Relaxed structures from a DFT study of the gas-phase addition MoO2Cl2 + HCHO → Mo(HCOO)(OH)Cl2

They can include metastable forms and fragments. Learned potentials proposed many of the starting structures.

A free molecule (1 C, 2 Cl, 2 H, 1 Mo and 3 O atoms, triplet), relaxed in ωB97X-D3(BJ):
9
pbc="F F F"
Mo 0.112 0.811 0.274
Cl -0.388 2.301 1.902
Cl 2.332 1.127 0.128
O -0.897 1.395 -1.157
H -0.812 0.915 -1.996
O -0.36 -0.927 1.205
C -0.085 -1.688 0.196
H -0.19 -2.781 0.311
O 0.288 -1.152 -0.862

A free molecule (1 C, 2 Cl, 2 H, 1 Mo and 3 O atoms, singlet), relaxed in ωB97X-D3(BJ):
9
pbc="F F F"
Mo 0.481 0.573 -0.436
Cl 1.488 1.039 -2.404
Cl -0.603 2.511 -0.099
O 1.896 0.188 0.682
H 1.699 -0.014 1.611
O -0.807 -0.446 1.135
C -1.276 -1.103 0.189
H -2.073 -1.856 0.318
O -0.805 -0.891 -0.996

The reactants' complex (1 C, 2 Cl, 2 H, 1 Mo and 3 O atoms, singlet), relaxed in ωB97X-D3(BJ):
9
pbc="F F F"
Mo -1.055 0.715 -0.676
Cl -1.269 1.809 1.295
Cl 0.577 1.243 -2.154
O -2.411 1.215 -1.483
O -1.26 -0.929 -0.516
C 1.357 -1.031 0.887
H 0.669 -1.87 0.651
H 2.3 -1.259 1.427
O 1.093 0.106 0.568

An intermediate (1 C, 2 Cl, 2 H, 1 Mo and 3 O atoms, singlet), relaxed in ωB97X-D3(BJ):
9
pbc="F F F"
Mo -0.629 0.311 0.754
Cl -0.913 2.52 1.004
Cl -2.77 -0.255 0.336
O 1.149 0.434 0.134
O -0.403 -0.384 2.229
C 1.01 -0.476 -0.947
H 1.687 -1.335 -0.8
H 1.205 0.019 -1.914
O -0.335 -0.833 -0.796
